Relaxed point defects in TaBO4 (I41/amd)

Each is one defect in a periodic cell, named by the atoms that it adds and removes. Nearby atoms may have rearranged, and its site needn't be the most stable one. Unless it was free, the lattice is the bulk crystal's, which may come from another functional.

One O vacancy (B16O63Ta16, charge +2), loosely relaxed in r2SCAN:
95
Lattice="6.223 -6.223 5.4816 6.223 6.223 5.4816 -6.223 -6.223 5.4816" pbc="T T T"
O -1.091 -1.473 2.427
O 1.091 -1.473 2.428
B 0 -1.51 3.43
Ta 3.145 1.552 3.427
O 3.104 -2.675 3.832
O 3.104 -0.446 3.837
O 0 -2.649 4.357
O 0 -0.419 4.392
Ta 0 -4.654 4.796
B 3.106 -1.563 4.796
O -4.272 -4.716 5.223
O -2.015 -4.662 5.203
O 2.015 -4.662 5.203
O 4.272 -4.716 5.222
O 4.242 1.548 5.206
O 2.008 1.551 5.205
O 4.231 -1.574 5.749
O 1.994 -1.557 5.764
B -3.123 -4.674 6.169
B 3.123 -4.674 6.169
Ta 0.001 -1.554 6.178
Ta 6.223 -1.544 6.165
B 3.121 1.549 6.166
Ta 6.223 4.492 6.184
O 0.001 -5.768 6.561
O 6.223 -3.686 6.55
O 0.001 -3.539 6.579
O 6.223 0.408 6.575
O 6.223 2.616 6.58
O -3.116 -5.781 7.13
O 3.116 -5.781 7.129
O -3.115 -3.56 7.124
O 3.114 -3.56 7.123
O 3.124 0.437 7.125
O 3.131 2.662 7.126
Ta -3.094 -7.782 7.532
Ta 3.094 -7.782 7.532
B 0 -4.662 7.519
Ta 3.105 -1.562 7.54
B 6.223 1.488 7.56
B 6.223 -4.298 7.763
O -1.11 -7.766 7.939
O 1.11 -7.766 7.94
O 5.118 -1.597 7.936
O 7.328 -1.597 7.936
O -1.107 -1.506 7.985
O 1.107 -1.506 7.986
O -1.108 -4.675 8.484
O 1.108 -4.675 8.485
O 5.115 -4.634 8.485
O 7.332 -4.634 8.485
O 5.114 1.534 8.495
O 7.332 1.534 8.495
B -0.001 -7.759 8.884
Ta 3.079 -4.671 8.907
B 6.223 -1.559 8.91
B 0 -1.535 8.941
Ta 3.125 1.541 8.906
Ta 9.32 1.541 8.908
O 3.12 -8.897 9.314
O 3.12 -6.67 9.319
O 3.103 -2.677 9.318
O 9.344 -2.677 9.318
O 3.122 -0.449 9.319
O 9.325 -0.449 9.319
O -0.001 -8.879 9.844
O -0.001 -6.668 9.858
O 0 -2.684 9.852
O 6.223 -2.676 9.867
O 6.223 -0.442 9.855
O -0.001 -0.406 10.022
Ta -0.001 -10.832 10.16
Ta -0.001 -4.704 10.249
B 3.117 -7.786 10.278
Ta 6.223 -4.67 10.326
B 3.109 -1.564 10.276
B 9.337 -1.564 10.276
O 1.98 -4.675 10.688
O 4.214 -4.672 10.687
O 1.993 -7.796 11.231
O 4.229 -7.779 11.247
O 1.99 -1.565 11.241
O 4.222 -1.563 11.234
O 8.225 -1.563 11.234
O 10.456 -1.566 11.241
B 3.101 -4.673 11.648
Ta 6.224 -1.541 11.631
O 6.223 -5.773 12.061
O 6.223 -3.547 12.056
O 3.098 -5.785 12.607
O 3.091 -3.561 12.608
Ta 3.117 -7.786 13.022
B 6.223 -4.659 12.99
O 5.109 -4.659 13.948
O 7.336 -4.659 13.949

One O vacancy (B16O63Ta16, charge +1, atomic moments summing to 0.6 μB), loosely relaxed in r2SCAN:
95
Lattice="6.223 -6.223 5.4816 6.223 6.223 5.4816 -6.223 -6.223 5.4816" pbc="T T T"
O -1.103 -1.478 2.436
O 1.103 -1.478 2.437
B 0 -1.515 3.41
Ta 3.145 1.554 3.427
O 3.105 -2.672 3.835
O 3.112 -0.443 3.838
O 0 -2.651 4.355
O 0 -0.422 4.389
Ta 0 -4.661 4.789
B 3.109 -1.559 4.795
O -4.247 -4.71 5.229
O -2.007 -4.666 5.204
O 2.007 -4.666 5.204
O 4.247 -4.71 5.229
O 2.005 1.552 5.205
O 4.234 1.553 5.208
O 1.997 -1.556 5.755
O 4.226 -1.566 5.753
Ta 6.223 4.602 6.136
B -3.114 -4.676 6.17
B 3.114 -4.676 6.17
Ta 0.001 -1.561 6.162
Ta 6.223 -1.54 6.159
B 3.117 1.552 6.167
O 0 -5.776 6.569
O 0 -3.55 6.57
O 6.223 -3.635 6.574
O 6.223 0.432 6.577
O 6.223 2.653 6.58
O -3.102 -5.781 7.134
O 3.102 -5.781 7.134
O -3.111 -3.559 7.125
O 3.111 -3.559 7.125
O 3.121 0.44 7.123
O 3.122 2.665 7.124
Ta -3.106 -7.782 7.534
Ta 3.106 -7.782 7.533
B 0 -4.667 7.523
Ta 3.109 -1.559 7.535
B 6.223 1.537 7.548
B 6.223 -4.341 7.736
O 5.117 -1.583 7.94
O 7.329 -1.583 7.94
O -1.111 -7.782 7.951
O 1.111 -7.782 7.951
O -1.112 -1.543 7.953
O 1.112 -1.543 7.953
O -1.108 -4.67 8.489
O 1.108 -4.67 8.489
O 5.114 -4.648 8.486
O 7.332 -4.648 8.486
O 5.111 1.547 8.494
O 7.335 1.547 8.494
B 0 -7.786 8.908
Ta 3.078 -4.669 8.908
B 0 -1.561 8.902
B 6.223 -1.557 8.911
Ta 3.111 1.548 8.907
Ta 9.335 1.548 8.908
O 3.119 -8.895 9.317
O 3.112 -6.666 9.321
O 3.11 -2.675 9.318
O 9.337 -2.675 9.318
O 3.124 -0.449 9.314
O 9.323 -0.449 9.314
O -0.001 -2.684 9.844
O -0.001 -8.893 9.878
O -0.001 -6.666 9.863
O 6.223 -2.678 9.869
O -0.001 -0.448 9.911
O 6.223 -0.445 9.863
Ta 0 -10.905 10.235
B 3.114 -7.782 10.277
Ta 0 -4.678 10.272
Ta 6.223 -4.675 10.331
B 3.117 -1.558 10.275
B 9.33 -1.558 10.275
O 1.989 -4.67 10.689
O 4.218 -4.671 10.687
O 1.997 -7.788 11.235
O 4.227 -7.778 11.237
O 4.227 -1.561 11.237
O 8.22 -1.561 11.236
O 10.447 -1.551 11.23
O 1.999 -1.55 11.23
B 3.105 -4.67 11.649
Ta 6.224 -1.55 11.649
O 6.223 -5.782 12.067
O 6.223 -3.558 12.07
O 3.101 -5.783 12.605
O 3.1 -3.558 12.606
Ta 3.114 -7.782 13.018
B 6.223 -4.67 13.022
O 5.105 -4.679 13.968
O 7.34 -4.68 13.968

One Ta vacancy (B16O64Ta15, charge -5), loosely relaxed in r2SCAN:
95
Lattice="6.223 -6.223 5.4816 6.223 6.223 5.4816 -6.223 -6.223 5.4816" pbc="T T T"
O -1.117 -1.557 2.475
O 1.119 -1.557 2.475
B 0.001 -1.557 3.426
Ta 3.131 1.573 3.427
O 3.093 -2.676 3.821
O 3.093 -0.437 3.821
O 0 -2.674 4.378
O 0.001 -0.438 4.377
Ta 0.002 -4.666 4.793
B 3.095 -1.556 4.822
O -4.206 -4.672 5.21
O -1.993 -4.666 5.217
O 1.995 -4.667 5.217
O 4.208 -4.673 5.21
O 1.995 1.553 5.217
O 4.208 1.558 5.21
O 1.934 -1.556 5.72
O 4.161 -1.556 5.721
Ta 6.224 4.668 6.123
B -3.112 -4.667 6.167
B 3.114 -4.667 6.167
Ta 0.002 -1.556 6.211
B 3.114 1.553 6.167
O 0.001 -5.784 6.592
O 6.224 -5.846 6.613
O 0.001 -3.571 6.574
O 6.224 -3.62 6.611
O 6.224 0.508 6.612
O 6.224 2.733 6.613
O -3.113 -5.785 7.117
O 3.114 -5.786 7.117
O -3.107 -3.572 7.123
O 3.108 -3.572 7.123
O 3.109 0.459 7.124
O 3.115 2.673 7.116
Ta -3.113 -7.78 7.542
Ta 3.115 -7.779 7.54
B 6.224 -4.685 7.511
Ta 3.282 -1.557 7.458
B 6.224 1.574 7.511
B 0.001 -4.66 7.561
O -1.125 -7.78 7.931
O 1.127 -7.781 7.931
O -1.124 -1.557 7.944
O 1.125 -1.557 7.944
O 5.04 -1.557 8.088
O 7.409 -1.556 8.089
O 5.105 -4.687 8.513
O 7.343 -4.687 8.512
O -1.13 -4.648 8.477
O 1.131 -4.648 8.478
O 5.104 1.575 8.513
O 7.343 1.575 8.513
B 6.224 -1.556 8.836
Ta 3.094 -4.649 8.907
B 0 -1.557 8.908
Ta 3.093 1.536 8.907
Ta 9.354 1.537 8.908
B 0.001 -7.78 8.979
O 3.133 -8.899 9.303
O 3.133 -6.66 9.303
O 3.093 -2.687 9.339
O 9.355 -2.688 9.338
O 3.094 -0.426 9.338
O 9.355 -0.426 9.338
O 0.001 -8.964 9.727
O 0 -6.595 9.725
O 0 -2.68 9.872
O 6.223 -2.682 9.884
O 0 -0.432 9.871
O 6.223 -0.43 9.883
B 3.13 -7.779 10.304
Ta 6.225 -4.67 10.274
B 3.105 -1.556 10.255
B 9.343 -1.557 10.254
Ta 0 -10.722 10.356
Ta 0.001 -4.838 10.357
O 2.017 -4.665 10.691
O 4.23 -4.67 10.699
O 2.065 -7.778 11.204
O 4.29 -7.779 11.203
O 2.015 -1.555 11.242
O 4.228 -1.555 11.224
O 8.22 -1.556 11.223
O 10.433 -1.556 11.241
B 3.111 -4.669 11.648
Ta 6.225 -1.557 11.648
O 6.224 -5.765 12.055
O 6.225 -3.553 12.073
O 3.116 -5.763 12.605
O 3.11 -3.55 12.598
Ta 2.941 -7.779 12.941
B 6.224 -4.676 13.042
O 5.093 -4.687 13.958
O 7.354 -4.687 13.959

One Ta vacancy (B16O64Ta15, charge -4, atomic moments summing to 0.9 μB), loosely relaxed in r2SCAN:
95
Lattice="6.223 -6.223 5.4816 6.223 6.223 5.4816 -6.223 -6.223 5.4816" pbc="T T T"
O -1.115 -1.558 2.472
O 1.117 -1.557 2.472
B 0.001 -1.557 3.427
Ta 3.125 1.568 3.425
O 3.094 -2.674 3.824
O 3.095 -0.438 3.825
O 0 -2.673 4.381
O 0 -0.44 4.381
Ta 0.002 -4.666 4.795
B 3.102 -1.556 4.823
O -4.205 -4.682 5.211
O -1.99 -4.669 5.215
O 1.993 -4.669 5.215
O 4.207 -4.682 5.211
O 1.993 1.555 5.215
O 4.207 1.568 5.211
O 1.942 -1.556 5.729
O 4.165 -1.556 5.732
Ta 6.223 4.669 6.128
B -3.107 -4.672 6.166
B 3.109 -4.672 6.167
Ta 0.003 -1.557 6.208
B 3.109 1.558 6.168
O 0.001 -5.784 6.591
O 6.224 -5.837 6.605
O 0.001 -3.569 6.582
O 6.224 -3.616 6.599
O 6.224 0.502 6.599
O 6.223 2.724 6.603
O -3.11 -5.787 7.119
O 3.111 -5.788 7.119
O -3.097 -3.574 7.123
O 3.099 -3.575 7.123
O 3.099 0.461 7.124
O 3.112 2.675 7.119
Ta -3.112 -7.779 7.541
Ta 3.114 -7.778 7.54
B 6.224 -4.676 7.511
Ta 3.248 -1.558 7.455
B 6.224 1.564 7.51
B 0.001 -4.667 7.56
O -1.123 -7.78 7.932
O 1.124 -7.781 7.933
O -1.123 -1.557 7.944
O 1.124 -1.557 7.945
O 5.052 -1.556 8.077
O 7.395 -1.556 8.078
O -1.125 -4.663 8.489
O 1.126 -4.662 8.489
O 5.106 -4.684 8.509
O 7.342 -4.684 8.508
O 5.106 1.573 8.508
O 7.341 1.573 8.508
Ta 3.1 -4.655 8.905
B 0.001 -1.556 8.907
B 6.224 -1.556 8.852
Ta 3.099 1.542 8.908
Ta 9.348 1.543 8.91
B 0 -7.78 8.961
O 3.131 -8.897 9.307
O 3.131 -6.662 9.307
O 3.108 -2.682 9.328
O 9.341 -2.682 9.328
O 3.108 -0.431 9.327
O 9.341 -0.431 9.327
O 0 -8.952 9.734
O 0.001 -6.607 9.733
O 0 -2.68 9.871
O 6.224 -2.68 9.884
O 0 -0.433 9.871
O 6.223 -0.432 9.884
B 3.123 -7.779 10.305
Ta 6.225 -4.67 10.274
B 3.111 -1.556 10.255
B 9.337 -1.556 10.255
Ta 0 -10.758 10.36
Ta 0.001 -4.8 10.359
O 2.019 -4.656 10.692
O 4.232 -4.668 10.697
O 2.06 -7.778 11.214
O 4.283 -7.779 11.212
O 2.014 -1.556 11.235
O 4.228 -1.556 11.226
O 8.219 -1.556 11.225
O 10.435 -1.556 11.235
B 3.116 -4.665 11.649
Ta 6.225 -1.555 11.649
O 6.224 -5.767 12.062
O 6.224 -3.552 12.071
O 3.125 -5.761 12.606
O 3.113 -3.548 12.6
Ta 2.977 -7.78 12.938
B 6.224 -4.669 13.041
O 5.099 -4.672 13.969
O 7.349 -4.672 13.97

One B vacancy (B15O64Ta16, charge -3), relaxed in r2SCAN:
95
Lattice="6.223 -6.223 5.4816 6.223 6.223 5.4816 -6.223 -6.223 5.4816" pbc="T T T"
O -1.121 -1.566 2.467
O 1.12 -1.565 2.468
B -0.001 -1.557 3.403
Ta 3.049 1.555 3.473
O 3.113 -2.67 3.843
O 3.12 -0.456 3.843
O -0.001 -2.672 4.377
O -0.001 -0.459 4.37
Ta -0.001 -4.667 4.795
B 3.111 -1.555 4.796
O -4.208 -4.668 5.22
O -1.996 -4.668 5.215
O 1.995 -4.668 5.214
O 4.207 -4.668 5.22
O 4.231 1.556 5.229
O 2.013 1.556 5.286
O 1.997 -1.554 5.748
O 4.211 -1.546 5.748
Ta 6.223 -1.616 6.118
Ta 6.223 4.729 6.119
B -3.111 -4.667 6.188
B 3.11 -4.668 6.188
Ta -0.001 -1.541 6.156
B 3.127 1.556 6.191
O 6.222 -5.884 6.472
O 6.222 -3.45 6.471
O 0 -5.781 6.568
O 0 -3.554 6.568
O 6.222 0.446 6.584
O 6.222 2.666 6.583
O -3.103 -5.787 7.124
O 3.102 -5.787 7.124
O -3.103 -3.547 7.124
O 3.102 -3.547 7.123
O 3.131 0.439 7.148
O 3.131 2.673 7.147
Ta -3.125 -7.766 7.536
Ta 3.124 -7.766 7.537
Ta 3.124 -1.569 7.536
B 6.222 1.556 7.516
B -0.001 -4.667 7.556
O -1.118 -7.759 7.925
O 1.117 -7.759 7.925
O -1.118 -1.577 7.925
O 1.116 -1.577 7.925
O 5.102 -1.547 7.949
O 7.343 -1.547 7.95
O -1.111 -4.667 8.489
O 1.109 -4.667 8.489
O 5.109 1.556 8.504
O 7.336 1.556 8.504
O 5.006 -4.666 8.6
O 7.439 -4.666 8.6
B -0.001 -7.763 8.881
B -0.001 -1.572 8.881
B 6.222 -1.555 8.886
Ta 3.096 1.556 8.916
Ta 9.349 1.556 8.916
Ta 3.172 -4.667 8.955
O 3.109 -8.893 9.325
O 3.103 -6.679 9.325
O 3.102 -2.655 9.324
O 9.343 -2.655 9.324
O 3.11 -0.442 9.324
O 9.336 -0.442 9.324
O -0.001 -8.877 9.787
O -0.001 -6.659 9.843
O -0.001 -2.676 9.844
O -0.001 -0.457 9.785
O 6.222 -2.652 9.853
O 6.222 -0.44 9.859
Ta 6.222 -4.668 10.164
B 3.111 -7.778 10.277
Ta 0 -4.668 10.277
B 3.111 -1.555 10.277
B 9.334 -1.556 10.277
Ta -0.001 -10.89 10.389
O 1.991 -4.668 10.71
O 4.209 -4.667 10.769
O 2.011 -7.769 11.23
O 4.225 -7.776 11.23
O 2.012 -1.564 11.229
O 4.225 -1.557 11.23
O 8.22 -1.557 11.23
O 10.433 -1.564 11.23
Ta 6.222 -1.57 11.639
B 3.095 -4.667 11.673
O 6.223 -5.787 12.054
O 6.223 -3.548 12.053
O 3.09 -5.784 12.63
O 3.09 -3.55 12.629
Ta 3.098 -7.791 13.017
B 6.223 -4.667 13.018
O 5.103 -4.667 13.982
O 7.342 -4.667 13.982

One B vacancy (B15O64Ta16, charge -2, atomic moments summing to 0.9 μB), loosely relaxed in r2SCAN:
95
Lattice="6.223 -6.223 5.4816 6.223 6.223 5.4816 -6.223 -6.223 5.4816" pbc="T T T"
O -1.12 -1.566 2.46
O 1.118 -1.567 2.46
B -0.001 -1.554 3.399
Ta 3.056 1.559 3.461
O 3.113 -2.67 3.847
O 3.118 -0.453 3.841
O -0.001 -2.667 4.374
O 0.002 -0.451 4.356
Ta 0 -4.668 4.805
B 3.114 -1.553 4.796
O -4.215 -4.675 5.211
O -1.999 -4.673 5.213
O 1.999 -4.673 5.213
O 4.215 -4.67 5.213
O 4.232 1.552 5.225
O 2.007 1.548 5.265
O 2.001 -1.55 5.747
O 4.221 -1.54 5.757
Ta 0 -1.541 6.143
Ta 6.222 4.719 6.125
B -3.115 -4.67 6.182
B 3.115 -4.67 6.184
Ta 6.224 -1.51 6.164
B 3.123 1.552 6.184
O 6.222 -5.875 6.464
O 6.232 -3.454 6.456
O 0 -5.787 6.583
O 0.001 -3.556 6.565
O 6.223 0.461 6.589
O 6.222 2.671 6.581
O -3.106 -5.787 7.127
O 3.104 -5.787 7.126
O -3.106 -3.545 7.116
O 3.103 -3.545 7.118
O 3.13 0.437 7.143
O 3.123 2.67 7.141
Ta -3.127 -7.768 7.54
Ta 3.124 -7.769 7.54
Ta 3.114 -1.571 7.537
B 6.223 1.582 7.534
B -0.001 -4.666 7.551
O -1.116 -1.585 7.918
O 1.116 -1.585 7.919
O -1.113 -7.797 7.96
O 1.111 -7.798 7.96
O 5.11 -1.544 7.95
O 7.336 -1.543 7.952
O -1.112 -4.662 8.49
O 1.108 -4.664 8.489
O 5.11 1.565 8.504
O 7.335 1.565 8.505
O 5.015 -4.618 8.571
O 7.428 -4.609 8.571
B -0.001 -7.79 8.918
Ta 3.166 -4.665 8.944
B -0.001 -1.588 8.865
B 6.222 -1.548 8.906
Ta 3.1 1.558 8.913
Ta 9.345 1.558 8.915
O 3.11 -8.893 9.329
O 3.103 -6.677 9.323
O 3.104 -2.655 9.325
O 9.344 -2.655 9.323
O 3.114 -0.443 9.321
O 9.334 -0.441 9.322
O -0.001 -2.677 9.842
O -0.002 -0.473 9.773
O -0.002 -8.914 9.883
O -0.002 -6.668 9.86
O 6.22 -2.642 9.866
O 6.221 -0.435 9.867
Ta 6.22 -4.659 10.161
Ta -0.001 -10.972 10.334
B 3.108 -7.774 10.279
Ta -0.002 -4.648 10.264
B 3.113 -1.555 10.28
B 9.333 -1.554 10.279
O 1.989 -4.671 10.707
O 4.212 -4.674 10.749
O 2.002 -7.76 11.239
O 4.222 -7.771 11.229
O 2.009 -1.562 11.228
O 4.227 -1.553 11.242
O 8.218 -1.554 11.24
O 10.436 -1.563 11.229
B 3.099 -4.67 11.668
Ta 6.223 -1.572 11.657
O 6.224 -5.791 12.043
O 6.223 -3.557 12.047
O 3.09 -5.786 12.627
O 3.097 -3.552 12.625
Ta 3.108 -7.794 13.019
B 6.223 -4.676 13.003
O 5.107 -4.679 13.975
O 7.338 -4.679 13.975

One interstitial O atom (B16O65Ta16, charge -2), loosely relaxed in r2SCAN:
97
Lattice="6.223 -6.223 5.4816 6.223 6.223 5.4816 -6.223 -6.223 5.4816" pbc="T T T"
O 0.553 0.481 1.261
O 1.117 -1.592 2.464
O -1.11 -1.459 2.463
B 0.014 -1.533 3.404
Ta 3.156 1.572 3.45
O 3.06 -2.61 3.793
O 3.113 -0.407 3.848
O -0.022 -2.648 4.379
O 0.065 -0.422 4.387
Ta 0 -4.66 4.787
B 3.121 -1.533 4.786
O -1.968 -4.666 5.217
O 1.973 -4.657 5.221
O -4.17 -4.589 5.207
O 4.132 -4.249 5.178
O 2.024 1.579 5.247
O 4.238 1.553 5.237
O 5.001 -6.207 5.501
O 2.025 -1.556 5.741
O 4.239 -1.529 5.751
Ta 6.181 4.827 6.101
B -3.084 -4.638 6.174
B 3.108 -4.583 6.158
Ta 6.253 -1.571 6.157
Ta 0.03 -1.547 6.164
B 3.12 1.556 6.202
O 0.012 -5.768 6.6
O 6.231 -3.564 6.602
O -0.009 -3.549 6.574
O 6.25 0.449 6.587
O 6.227 2.681 6.573
O -3.057 -5.746 7.146
O 3.119 -5.75 7.104
O -3.054 -3.527 7.135
O 3.114 0.431 7.14
O 3.096 -3.534 7.172
O 3.061 2.634 7.194
Ta -3.131 -7.757 7.531
Ta 3.122 -7.791 7.534
Ta 3.158 -1.548 7.54
B 6.228 1.587 7.529
B 0.025 -4.651 7.552
B 6.376 -4.65 7.571
O 1.178 -1.694 7.876
O 5.145 -1.558 7.95
O -1.108 -7.766 7.975
O 1.121 -7.779 7.972
O 7.363 -1.554 7.96
O -1.045 -1.483 7.981
O 5.178 -4.717 8.489
O -1.079 -4.639 8.52
O 1.138 -4.644 8.512
O 5.114 1.566 8.495
O 7.344 1.579 8.5
O 7.399 -4.505 8.596
B 0.005 -7.787 8.943
Ta 3.154 -4.67 8.901
B 0.152 -1.551 8.899
B 6.248 -1.547 8.918
Ta 3.089 1.557 8.939
Ta 9.347 1.592 8.935
O 3.17 -8.862 9.329
O 3.118 -6.645 9.328
O 3.169 -2.671 9.336
O 9.319 -2.664 9.3
O 3.164 -0.452 9.325
O 9.347 -0.449 9.368
O 0.544 -0.458 9.728
O 0.004 -8.88 9.899
O 0.026 -6.649 9.885
O 0.009 -2.638 9.868
O 6.213 -2.649 9.896
O 6.235 -0.43 9.872
B 3.141 -7.757 10.288
Ta 0.029 -4.629 10.314
Ta 6.251 -4.649 10.309
B 3.139 -1.561 10.296
B 9.332 -1.616 10.314
Ta -0.044 -11.026 10.37
O 2.036 -4.653 10.699
O 4.257 -4.684 10.701
O 2.037 -7.768 11.254
O 4.257 -7.738 11.251
O 10.357 -1.948 11.292
O 2.053 -1.608 11.264
O 4.254 -1.532 11.254
O 8.197 -1.542 11.25
B 3.141 -4.664 11.664
Ta 6.224 -1.541 11.684
O 6.287 -5.778 12.084
O 6.203 -3.552 12.094
O 3.117 -5.777 12.623
O 3.168 -3.559 12.623
Ta 3.155 -7.75 13.052
B 6.238 -4.668 13.068
O 5.114 -4.74 14.01
O 7.34 -4.608 14.007

One interstitial O atom (B16O65Ta16, charge -1, atomic moments summing to 0.9 μB), loosely relaxed in r2SCAN:
97
Lattice="6.223 -6.223 5.4816 6.223 6.223 5.4816 -6.223 -6.223 5.4816" pbc="T T T"
O 0.653 0.478 1.276
O 1.127 -1.633 2.468
O -1.098 -1.517 2.47
B 0.02 -1.559 3.419
Ta 3.161 1.577 3.447
O 3.079 -2.616 3.797
O 3.115 -0.411 3.84
O -0.013 -2.662 4.389
O 0.07 -0.435 4.38
Ta -0.005 -4.667 4.789
B 3.123 -1.534 4.786
O 4.119 -4.349 5.143
O -1.977 -4.667 5.211
O -4.18 -4.573 5.186
O 1.958 -4.642 5.203
O 2.028 1.57 5.242
O 4.246 1.562 5.226
O 2.024 -1.554 5.749
O 4.242 -1.539 5.747
O 5.145 -6.009 6.062
B 3.074 -4.591 6.148
B -3.089 -4.632 6.166
Ta 0.029 -1.556 6.163
Ta 6.25 -1.557 6.162
B 3.13 1.56 6.189
Ta 6.23 4.756 6.154
O 0.013 -5.777 6.594
O 0.003 -3.554 6.578
O 6.226 -3.568 6.599
O 6.246 0.445 6.579
O 6.225 2.674 6.573
O -3.07 -5.747 7.137
O 3.033 -5.749 7.102
O -3.063 -3.528 7.127
O 3.128 0.44 7.134
O 3.105 -3.533 7.151
O 3.093 2.657 7.162
Ta -3.108 -7.756 7.529
Ta 3.126 -7.775 7.525
B 0.027 -4.659 7.546
Ta 3.146 -1.541 7.539
B 6.225 1.575 7.528
B 6.377 -4.625 7.594
O 1.16 -1.632 7.911
O 5.139 -1.551 7.948
O -1.101 -7.778 7.967
O 1.127 -7.792 7.962
O 7.362 -1.551 7.958
O -1.066 -1.541 7.961
O 5.188 -4.732 8.478
O -1.079 -4.649 8.512
O 1.137 -4.648 8.51
O 5.114 1.559 8.491
O 7.339 1.57 8.489
O 7.405 -4.487 8.596
B 0.014 -7.793 8.928
Ta 3.149 -4.668 8.891
B 0.086 -1.577 8.898
B 6.243 -1.55 8.916
Ta 3.104 1.568 8.921
Ta 9.329 1.595 8.91
O 3.159 -8.864 9.315
O 3.126 -6.649 9.313
O 3.168 -2.668 9.325
O 9.327 -2.656 9.297
O 3.125 -0.443 9.325
O 9.395 -0.428 9.367
O 0.242 -0.462 9.794
O 0.013 -8.897 9.892
O 0.026 -6.665 9.874
O 0.033 -2.664 9.874
O 6.207 -2.654 9.89
O 6.239 -0.435 9.868
Ta -0.027 -10.959 10.345
B 3.139 -7.76 10.277
Ta 6.253 -4.658 10.306
Ta 0.034 -4.647 10.299
B 3.138 -1.557 10.285
B 9.342 -1.59 10.29
O 2.037 -4.66 10.689
O 4.257 -4.681 10.685
O 2.03 -7.768 11.243
O 4.253 -7.745 11.239
O 10.407 -1.8 11.243
O 2.043 -1.593 11.249
O 8.211 -1.553 11.234
O 4.252 -1.528 11.245
B 3.145 -4.664 11.649
Ta 6.232 -1.548 11.669
O 6.26 -5.786 12.077
O 6.216 -3.559 12.085
O 3.132 -5.775 12.612
O 3.165 -3.553 12.606
Ta 3.149 -7.753 13.034
B 6.238 -4.676 13.054
O 5.125 -4.71 14.012
O 7.345 -4.653 13.996

One interstitial Ta atom (B16O64Ta17, charge +5), loosely relaxed in r2SCAN:
97
Lattice="6.223 -6.223 5.4816 6.223 6.223 5.4816 -6.223 -6.223 5.4816" pbc="T T T"
Ta 1.554 0.542 1.37
O 1.108 -1.265 2.393
O -1.12 -1.633 2.468
B -0.047 -1.502 3.441
Ta 3.273 1.606 3.635
O 3.18 -0.456 3.826
O 3.076 -2.697 3.854
O 0.095 -2.632 4.342
O -0.068 -0.394 4.362
Ta 0.045 -4.654 4.762
B 3.112 -1.544 4.817
O -4.437 -4.771 5.215
O 1.97 -4.687 5.215
O -1.94 -4.563 5.177
O 4.165 -4.643 5.158
O 2.036 1.549 5.256
O 4.286 1.604 5.316
O 4.228 -1.568 5.758
O 2.004 -1.509 5.758
Ta 6.054 4.5 6.105
B 3.056 -4.661 6.173
Ta 0.009 -1.546 6.157
Ta 6.213 -1.515 6.178
B 3.111 1.567 6.242
B -2.423 -4.541 6.413
O 6.094 -3.58 6.534
O -0.028 -5.771 6.574
O 5.836 -5.775 6.584
O 0.009 -3.551 6.574
O 6.211 0.432 6.585
O 6.299 2.653 6.595
O -2.729 -5.773 7.118
O 3.139 -5.77 7.127
O 3.103 -3.55 7.127
O -2.98 -3.579 7.168
O 3.126 0.456 7.161
O 3.088 2.684 7.161
B 5.53 -4.54 7.288
B 0.055 -4.661 7.527
Ta 3.103 -1.546 7.545
B 6.201 1.521 7.548
Ta -2.943 -7.944 7.598
Ta 3.078 -7.762 7.575
O 1.125 -7.749 7.943
O -1.117 -1.568 7.944
O 5.107 -1.585 7.949
O 7.339 -1.582 7.929
O 1.109 -1.51 7.945
O -1.065 -7.819 7.955
O 7.549 -4.77 8.486
O 1.143 -4.687 8.486
O -1.053 -4.641 8.543
O 5.05 -4.561 8.524
O 7.329 1.514 8.477
O 5.101 1.581 8.488
B 0.053 -7.766 8.912
Ta 3.067 -4.654 8.938
B 6.229 -1.569 8.892
B 0.001 -1.546 8.886
Ta 9.262 1.513 8.902
Ta 3.096 1.572 8.891
O 3.053 -8.912 9.346
O 3.124 -6.668 9.332
O 9.309 -2.656 9.335
O 3.181 -0.396 9.341
O 9.323 -0.435 9.322
O 3.018 -2.632 9.361
O 0.024 -8.878 9.85
O 6.282 -2.69 9.838
O 0.012 -6.658 9.862
O 0.036 -2.697 9.85
O -0.068 -0.456 9.875
O 6.211 -0.445 9.852
Ta -0.162 -10.838 10.067
B 3.106 -7.791 10.293
Ta 0.074 -4.711 10.281
Ta 6.24 -4.652 10.292
B 3.16 -1.502 10.262
B 9.28 -1.544 10.271
O 2.007 -4.709 10.705
O 4.234 -4.643 10.694
O 4.228 -7.805 11.235
O 4.233 -1.632 11.235
O 10.399 -1.597 11.227
O 8.209 -1.526 11.241
O 1.996 -7.804 11.256
O 2.004 -1.263 11.31
B 3.134 -4.701 11.635
Ta 6.258 -1.541 11.608
O 6.21 -5.767 12.023
O 6.249 -3.539 12.023
O 3.124 -5.79 12.598
O 3.036 -3.569 12.587
B 6.226 -4.656 12.941
Ta 3.122 -7.739 13.007
O 7.3 -4.674 13.928
O 5.05 -4.619 13.866
